Relaxed surfaces of Ba2RuO4 (I4/mmm)

Miller indices refer to the conventional cell with roughly a = 4.0 Å, c = 13.5 Å. A slab's termination, or an adsorbate's site, needn't be the most stable one. Unless it was free, the lattice is the bulk crystal's, which may come from another functional.

A (001) slab (4 Ba, 8 O and 2 Ru atoms, net moment 4.2 μB), relaxed in RPBE:
14
Lattice="4.0727 0 0 0 4.0727 0 0 0 26.7553" pbc="T T F"
O 0 0 7.932
Ba 2.036 2.036 8.047
Ru 0 0 9.971
O 2.036 0 9.96
O 0 2.036 9.96
Ba 2.036 2.036 11.937
O 0 0 12.06
O 2.036 2.036 14.696
Ba 0 0 14.818
O 2.036 0 16.795
O 0 2.036 16.795
Ru 2.036 2.036 16.784
Ba 0 0 18.708
O 2.036 2.036 18.824

A (001) slab with N added as an adsorbate (8 Ba, 1 N, 16 O and 4 Ru atoms, net moment 4.9 μB), relaxed in RPBE with the first 18 atoms held:
29
Lattice="4.0727 4.0727 0 -4.0727 4.0727 0 0 0 26.7553" pbc="T T F"
O 0 0 6.682
O 0 4.073 6.682
Ba -2.036 2.036 6.797
Ba 2.036 2.036 6.797
Ru 0 0 8.721
O 0 2.036 8.71
O -2.036 4.073 8.71
Ru 0 4.073 8.721
O 2.036 4.073 8.71
O 0 6.109 8.71
Ba -2.036 2.036 10.687
Ba 2.036 2.036 10.687
O 0 0 10.81
O 0 4.073 10.81
O -2.036 2.036 13.446
O 2.036 2.036 13.446
Ba 0 0 13.568
Ba 0 4.073 13.568
Ru 2.036 6.103 15.426
Ru 2.036 2.043 15.579
O -0.015 2.037 15.661
O -2.036 4.055 15.674
O 2.036 4.095 15.656
O 0.015 6.11 15.661
Ba -4.056 4.068 17.529
Ba -0.016 4.068 17.529
O 2.036 2.063 17.606
O 2.036 5.888 18.439
N -2.036 2.763 19.302

A (001) slab with N added as an adsorbate (8 Ba, 1 N, 16 O and 4 Ru atoms, net moment 4.9 μB), relaxed in RPBE with the first 18 atoms held:
29
Lattice="4.0727 4.0727 0 -4.0727 4.0727 0 0 0 26.7553" pbc="T T F"
O 0 0 6.682
O 0 4.073 6.682
Ba -2.036 2.036 6.797
Ba 2.036 2.036 6.797
Ru 0 0 8.721
O 0 2.036 8.71
O -2.036 4.073 8.71
Ru 0 4.073 8.721
O 2.036 4.073 8.71
O 0 6.109 8.71
Ba -2.036 2.036 10.687
Ba 2.036 2.036 10.687
O 0 0 10.81
O 0 4.073 10.81
O -2.036 2.036 13.446
O 2.036 2.036 13.446
Ba 0 0 13.568
Ba 0 4.073 13.568
Ru 2.028 2.028 15.427
Ru 2.035 6.108 15.577
O 0.013 2.039 15.658
O -2.033 4.086 15.658
O 2.026 4.052 15.662
O -0.02 6.098 15.662
Ba -0.001 4.072 17.528
Ba 4.057 4.057 17.518
O -2.036 2.037 17.608
O 1.868 1.868 18.376
N 2.456 2.456 19.352

A (001) slab with O added as an adsorbate (8 Ba, 17 O and 4 Ru atoms, net moment 7.9 μB), relaxed in RPBE with the first 18 atoms held:
29
Lattice="4.0727 4.0727 0 -4.0727 4.0727 0 0 0 26.7553" pbc="T T F"
O 0 0 6.682
O 0 4.073 6.682
Ba -2.036 2.036 6.797
Ba 2.036 2.036 6.797
Ru 0 0 8.721
O 0 2.036 8.71
O -2.036 4.073 8.71
Ru 0 4.073 8.721
O 2.036 4.073 8.71
O 0 6.109 8.71
Ba -2.036 2.036 10.687
Ba 2.036 2.036 10.687
O 0 0 10.81
O 0 4.073 10.81
O -2.036 2.036 13.446
O 2.036 2.036 13.446
Ba 0 0 13.568
Ba 0 4.073 13.568
Ru -2.036 2.037 15.485
O -0.008 2.046 15.537
Ru 2.036 2.054 15.53
O 2.036 4.062 15.457
O 0.008 6.119 15.537
O -2.036 4.085 15.612
O 2.036 2.104 17.512
Ba -4.036 4.038 17.552
Ba -0.037 4.038 17.552
O 2.036 5.814 17.586
O -2.036 2.749 18.698

A (001) slab with O added as an adsorbate (8 Ba, 17 O and 4 Ru atoms, net moment 7.9 μB), relaxed in RPBE with the first 18 atoms held:
29
Lattice="4.0727 4.0727 0 -4.0727 4.0727 0 0 0 26.7553" pbc="T T F"
O 0 0 6.682
O 0 4.073 6.682
Ba -2.036 2.036 6.797
Ba 2.036 2.036 6.797
Ru 0 0 8.721
O 0 2.036 8.71
O -2.036 4.073 8.71
Ru 0 4.073 8.721
O 2.036 4.073 8.71
O 0 6.109 8.71
Ba -2.036 2.036 10.687
Ba 2.036 2.036 10.687
O 0 0 10.81
O 0 4.073 10.81
O -2.036 2.036 13.446
O 2.036 2.036 13.446
Ba 0 0 13.568
Ba 0 4.073 13.568
O -0.006 2.047 15.456
Ru 2.037 2.037 15.485
Ru -2.018 2.055 15.534
O -2.026 4.067 15.456
O 2.01 4.067 15.628
O -0.005 6.082 15.628
O -1.975 2.097 17.518
Ba 4.045 4.045 17.534
O 1.8 1.8 17.571
Ba 0.026 4.099 17.606
O 2.443 2.443 18.748

A (001) slab with CO added as an adsorbate (8 Ba, 1 C, 17 O and 4 Ru atoms, net moment 8.1 μB), relaxed in RPBE with the first 18 atoms held:
30
Lattice="4.0727 4.0727 0 -4.0727 4.0727 0 0 0 26.7553" pbc="T T F"
O 0 0 6.682
O 0 4.073 6.682
Ba -2.036 2.036 6.797
Ba 2.036 2.036 6.797
Ru 0 0 8.721
O 0 2.036 8.71
O -2.036 4.073 8.71
Ru 0 4.073 8.721
O 2.036 4.073 8.71
O 0 6.109 8.71
Ba -2.036 2.036 10.687
Ba 2.036 2.036 10.687
O 0 0 10.81
O 0 4.073 10.81
O -2.036 2.036 13.446
O 2.036 2.036 13.446
Ba 0 0 13.568
Ba 0 4.073 13.568
Ru -2.036 2.036 15.532
O 0 2.04 15.542
Ru 2.036 2.036 15.532
O -2.033 4.073 15.542
O 2.033 4.073 15.542
O 0 6.106 15.542
Ba 0 0 17.486
Ba 0 4.073 17.463
O -2.036 2.036 17.557
O 2.036 2.036 17.557
C 0 0 21.063
O 0 0 22.207

A (001) slab with CO added as an adsorbate (8 Ba, 1 C, 17 O and 4 Ru atoms, net moment 8 μB), relaxed in RPBE with the first 18 atoms held:
30
Lattice="4.0727 4.0727 0 -4.0727 4.0727 0 0 0 26.7553" pbc="T T F"
O 0 0 6.682
O 0 4.073 6.682
Ba -2.036 2.036 6.797
Ba 2.036 2.036 6.797
Ru 0 0 8.721
O 0 2.036 8.71
O -2.036 4.073 8.71
Ru 0 4.073 8.721
O 2.036 4.073 8.71
O 0 6.109 8.71
Ba -2.036 2.036 10.687
Ba 2.036 2.036 10.687
O 0 0 10.81
O 0 4.073 10.81
O -2.036 2.036 13.446
O 2.036 2.036 13.446
Ba 0 0 13.568
Ba 0 4.073 13.568
Ru -2.035 2.034 15.533
O 0 2.025 15.531
O 2.038 4.072 15.531
Ru -2.035 6.108 15.532
O -2.033 4.072 15.554
O 0 6.114 15.554
Ba -0.003 0.004 17.457
Ba 0.002 4.07 17.486
O 2.009 2.062 17.58
O 2.045 6.099 17.556
C -1.362 5.447 20.23
O 2.035 2.059 20.853

A (001) slab with CO added as an adsorbate (8 Ba, 1 C, 17 O and 4 Ru atoms, net moment 8 μB), relaxed in RPBE with the first 18 atoms held:
30
Lattice="4.0727 4.0727 0 -4.0727 4.0727 0 0 0 26.7553" pbc="T T F"
O 0 0 6.682
O 0 4.073 6.682
Ba -2.036 2.036 6.797
Ba 2.036 2.036 6.797
Ru 0 0 8.721
O 0 2.036 8.71
O -2.036 4.073 8.71
Ru 0 4.073 8.721
O 2.036 4.073 8.71
O 0 6.109 8.71
Ba -2.036 2.036 10.687
Ba 2.036 2.036 10.687
O 0 0 10.81
O 0 4.073 10.81
O -2.036 2.036 13.446
O 2.036 2.036 13.446
Ba 0 0 13.568
Ba 0 4.073 13.568
O 0.001 1.9 15.54
Ru -2.034 2.035 15.537
O 1.909 4.073 15.539
Ru -2.034 6.109 15.537
O -1.903 4.074 15.559
O 0.001 6.244 15.557
Ba -0.001 0.005 17.474
Ba 0.006 4.071 17.5
O -2.028 2.028 17.563
O 2.013 2.062 17.585
C -1.321 5.396 20.317
O -1.998 6.058 20.961
